Relaxed structures: Fm-3m ScB12(100) on P21/c TaON(100)

1 cell of ScB12(100) on 1 of TaON(100), with [01-1] along [010]; the film is strained by −1.1% and −3.8% in the plane and +2.0% along its normal. The learned potential PET-MAD placed the film on the substrate, for up to three pairs of terminations. DFT then relaxed up to 6 Å on each side of the interface, with the rest of the substrate held and the rest of the film rigid, and the same atoms of each slab alone.

The interface (36 B, 16 N, 16 O, 3 Sc and 16 Ta atoms), relaxed in r2SCAN+rVV10:
87
Lattice="5.0313 0 0 0 5.1739 0 0 0 43.2" pbc="T T F"
O 1.169 0.209 6.534
O 1.349 2.797 6.534
Ta 2.158 1.401 7.676
Ta 0.357 3.987 7.679
N 3.767 0.172 8.267
N 3.779 2.757 8.27
N 1.295 0.059 9.021
N 1.22 2.645 9.022
Ta 4.754 1.399 9.636
Ta 2.793 3.986 9.634
O 3.395 2.288 10.762
O 4.152 4.875 10.761
O 0.858 1.373 11.415
O 1.659 3.96 11.413
Ta 2.291 2.242 12.519
Ta 0.225 4.829 12.519
N 3.742 0.995 13.25
N 3.805 3.582 13.25
N 1.29 0.886 13.809
N 1.226 3.473 13.809
Ta 4.807 2.226 14.54
Ta 2.74 4.813 14.54
O 4.168 0.496 15.665
O 3.379 3.083 15.665
O 0.864 2.208 16.282
O 1.652 4.795 16.282
Ta 0.225 0.478 17.407
Ta 2.291 3.065 17.407
N 3.742 1.818 18.138
N 3.805 4.405 18.138
N 1.29 1.709 18.697
N 1.226 4.296 18.697
Ta 2.74 0.463 19.428
Ta 4.807 3.049 19.428
O 4.178 1.309 20.547
O 3.374 3.891 20.546
O 1.661 0.449 21.175
O 0.862 3.031 21.18
Ta 0.211 1.312 22.292
Ta 2.311 3.884 22.29
N 3.822 0.013 22.99
N 3.728 2.611 23.007
N 1.29 2.562 23.625
N 1.216 5.146 23.58
Ta 2.711 1.24 24.281
Ta 4.864 3.866 24.284
O 4.333 1.863 25.289
O 3.185 4.516 25.255
B 0.038 1.544 26.436
B 2.343 4.425 26.361
B 1.637 0.969 26.636
B 0.658 4.715 26.634
B 4.296 2.23 27.743
B 2.966 3.519 27.654
B 2.587 1.845 27.827
B 4.656 3.926 27.801
Sc 1.102 0.325 29.142
B 3.595 1.137 29.076
B 1.941 2.93 29.074
B 0.287 2.952 29.094
B 3.618 4.619 29.063
B 4.572 1.927 30.273
B 2.671 3.874 30.31
B 2.869 2.143 30.426
B 4.359 3.656 30.444
B 0.347 1.08 31.51
B 1.877 4.711 31.537
B 2.051 1.274 31.625
B 0.167 4.524 31.624
B 2.825 0.368 32.848
Sc 3.621 2.894 32.847
B 1.074 3.701 32.836
B 4.477 0.388 32.858
B 1.056 2.009 32.868
B 2.029 4.542 34.01
B 0.285 4.609 34.11
B 1.959 1.136 34.168
B 0.237 1.186 34.187
B 2.831 3.689 35.209
B 4.538 3.783 35.388
B 4.564 1.942 35.533
B 2.712 1.956 35.48
Sc 1.124 0.226 36.298
B 3.568 0.856 36.42
B 0.464 3.021 36.527
B 2.129 3.169 36.704
B 3.45 4.373 36.697

The strained slab of Fm-3m ScB12(100) alone (36 B and 3 Sc atoms), relaxed in r2SCAN+rVV10:
39
Lattice="5.0313 0 0 0 5.1739 0 0 0 23.04" pbc="T T F"
B 1.696 0.87 6.538
B 0.505 4.903 6.517
B 0.136 1.288 6.555
B 2.059 4.478 6.556
B 4.255 2.255 7.432
B 2.981 3.519 7.432
B 2.603 1.857 7.595
B 4.633 3.916 7.582
B 3.613 1.149 8.846
B 0.275 2.905 8.845
B 1.933 2.887 8.85
B 3.632 4.617 8.848
Sc 1.107 0.302 9.07
B 4.58 1.914 10.071
B 2.667 3.858 10.085
B 2.88 2.134 10.226
B 4.362 3.639 10.23
B 0.353 1.061 11.305
B 1.883 4.691 11.332
B 2.057 1.255 11.42
B 0.172 4.505 11.419
B 2.831 0.348 12.643
Sc 3.627 2.874 12.643
B 1.08 3.682 12.631
B 4.483 0.368 12.654
B 1.062 1.99 12.663
B 2.035 4.522 13.806
B 0.29 4.59 13.905
B 1.965 1.117 13.964
B 0.243 1.166 13.982
B 2.837 3.67 15.005
B 4.544 3.763 15.183
B 2.718 1.937 15.275
B 4.57 1.923 15.328
Sc 1.13 0.207 16.094
B 3.574 0.836 16.216
B 0.47 3.001 16.322
B 2.135 3.149 16.5
B 3.456 4.354 16.493

The interface (36 B, 16 N, 16 O, 3 Sc and 16 Ta atoms), relaxed in r2SCAN+rVV10:
87
Lattice="5.0313 0 0 0 5.1739 0 0 0 44.8" pbc="T T F"
O 1.169 0.209 7.233
O 1.349 2.797 7.232
Ta 2.158 1.401 8.374
Ta 0.357 3.987 8.378
N 3.767 0.172 8.965
N 3.779 2.757 8.968
N 1.295 0.059 9.719
N 1.22 2.645 9.72
Ta 4.754 1.399 10.334
Ta 2.793 3.986 10.332
O 3.395 2.288 11.46
O 4.152 4.875 11.459
O 0.858 1.373 12.113
O 1.659 3.96 12.111
Ta 2.291 2.242 13.217
Ta 0.225 4.829 13.217
N 3.742 0.995 13.948
N 3.805 3.582 13.948
N 1.29 0.886 14.507
N 1.226 3.473 14.507
Ta 4.807 2.226 15.239
Ta 2.74 4.813 15.239
O 4.168 0.496 16.363
O 3.379 3.083 16.363
O 0.864 2.208 16.98
O 1.652 4.795 16.98
Ta 0.225 0.478 18.105
Ta 2.291 3.065 18.105
N 3.742 1.818 18.836
N 3.805 4.405 18.836
N 1.29 1.709 19.395
N 1.226 4.296 19.395
Ta 2.74 0.463 20.126
Ta 4.807 3.049 20.126
O 4.175 1.319 21.248
O 3.38 3.915 21.248
O 1.635 0.437 21.872
O 0.876 3.021 21.879
Ta 0.241 1.325 23.003
Ta 2.276 3.919 22.988
N 3.737 2.649 23.64
N 3.777 0.078 23.684
N 1.229 0.001 24.345
N 1.296 2.594 24.354
Ta 4.776 3.897 24.912
Ta 2.764 1.323 25.014
O 4.161 2.316 26.042
O 3.542 4.893 26.153
B 1.93 1.31 27.64
B 3.989 4.971 27.554
B 0.661 5.159 27.693
Sc 4.708 2.299 28.015
B 2.084 2.939 27.995
B 3.089 0.608 28.845
B 3.158 3.957 28.796
B 1.316 4.06 28.959
B 1.348 0.612 29.103
B 3.833 1.426 30.179
B 0.562 3.233 30.244
B 3.869 3.196 30.151
B 0.54 1.453 30.297
Sc 2.178 4.92 31.431
B 4.627 0.585 31.491
B 3.03 2.341 31.461
B 1.389 2.381 31.503
B 4.657 4.072 31.479
B 0.609 1.377 32.71
B 3.752 3.293 32.736
B 3.931 1.56 32.825
B 0.427 3.113 32.821
B 1.431 0.508 33.904
B 2.931 4.16 33.925
B 3.127 0.715 34.045
B 1.227 3.96 34.044
Sc 4.691 2.334 35.108
B 2.164 1.472 35.28
B 2.164 3.188 35.281
B 0.503 4.938 35.279
B 3.864 4.938 35.282
B 1.163 0.781 36.545
B 3.196 3.891 36.515
B 2.815 0.381 36.709
B 1.545 4.291 36.704
B 4.1 2.901 37.539
B 3.734 1.327 37.603
B 0.252 1.775 37.559
B 0.625 3.348 37.597

The strained slab of Fm-3m ScB12(100) alone (36 B and 3 Sc atoms), relaxed in r2SCAN+rVV10:
39
Lattice="5.0313 0 0 0 5.1739 0 0 0 23.04" pbc="T T F"
B 0.742 0.019 6.52
B 1.983 1.269 6.549
B 2.143 2.938 6.797
B 4.138 4.998 6.779
Sc 4.742 2.291 6.918
B 3.155 3.959 7.715
B 3.114 0.652 7.798
B 1.315 4.006 7.77
B 1.407 0.562 8.031
B 3.873 1.463 9.102
B 0.555 3.204 9.088
B 3.861 3.216 9.059
B 0.587 1.429 9.199
B 4.663 0.584 10.393
B 1.398 2.411 10.389
B 3.04 2.371 10.366
B 4.697 4.07 10.361
Sc 2.198 4.928 10.387
B 0.632 1.39 11.607
B 3.776 3.306 11.633
B 3.954 1.572 11.723
B 0.45 3.126 11.718
B 1.454 0.521 12.801
B 2.955 4.173 12.822
B 3.151 0.728 12.942
B 1.25 3.973 12.941
Sc 4.714 2.347 14.005
B 2.187 1.485 14.177
B 2.188 3.201 14.178
B 0.526 4.951 14.176
B 3.888 4.95 14.179
B 1.187 0.794 15.442
B 3.219 3.904 15.412
B 2.838 0.394 15.606
B 1.569 4.303 15.601
B 4.123 2.914 16.436
B 3.757 1.34 16.5
B 0.276 1.788 16.456
B 0.649 3.361 16.494
